Relaxed point defects in Zr3Si (P42/n)

Each is one defect in a periodic cell, named by the atoms that it adds and removes. Nearby atoms may have rearranged, and its site needn't be the most stable one. Unless it was free, the lattice is the bulk crystal's, which may come from another functional.

Sn in place of one Si atom (Si15SnZr48), relaxed in r2SCAN:
64
Lattice="0 0 10.8872 11.0251 0 0 0 11.0251 0" pbc="T T T"
Zr 1.274 2.454 0.067
Zr 4.282 3.059 0.136
Si 8.715 6.023 0.186
Si 7.786 10.52 0.205
Zr 3.663 7.093 1.175
Zr 1.85 9.46 1.188
Zr 0.361 6.281 1.3
Zr 5.142 10.223 1.298
Zr 10.232 0.294 1.353
Zr 6.285 5.143 1.405
Zr 7.068 1.842 1.534
Zr 9.373 3.711 1.486
Zr 2.542 4.366 2.55
Si 6 7.802 2.523
Si 10.533 8.715 2.518
Zr 3.164 1.198 2.553
Sn 0.505 2.315 2.913
Si 5.039 3.227 2.926
Zr 8.559 6.748 2.869
Zr 7.965 9.788 2.876
Zr 1.562 7.357 3.908
Zr 3.947 9.182 3.91
Zr 0.815 10.577 4.049
Zr 5.898 0.782 4.147
Zr 4.761 5.882 4.056
Zr 10.647 4.821 4.165
Zr 9.1 1.537 4.322
Zr 7.377 3.957 4.255
Si 3.225 0.495 5.242
Si 2.294 5.019 5.243
Zr 6.74 7.968 5.297
Zr 9.785 8.572 5.295
Zr 4.275 3.063 5.594
Zr 1.248 2.459 5.688
Si 8.72 6.021 5.656
Si 7.788 10.515 5.664
Zr 3.665 7.074 6.633
Zr 1.855 9.458 6.639
Zr 0.38 6.304 6.762
Zr 5.139 10.244 6.763
Zr 10.24 0.369 6.858
Zr 6.284 5.143 6.856
Zr 7.073 1.843 6.992
Zr 9.457 3.667 6.972
Zr 3.066 1.232 8.025
Zr 2.46 4.28 8.028
Si 6.004 7.801 7.964
Si 10.526 8.738 7.962
Zr 8.569 6.753 8.314
Zr 7.961 9.788 8.324
Si 0.484 2.29 8.368
Si 5.02 3.22 8.362
Zr 1.557 7.36 9.337
Zr 3.947 9.173 9.345
Zr 4.733 5.885 9.474
Zr 0.77 10.655 9.477
Zr 5.886 0.776 9.574
Zr 10.643 4.731 9.578
Zr 9.17 1.561 9.71
Zr 7.357 3.952 9.693
Si 3.23 0.483 10.68
Si 2.291 5.028 10.679
Zr 6.733 7.962 10.735
Zr 9.787 8.564 10.734
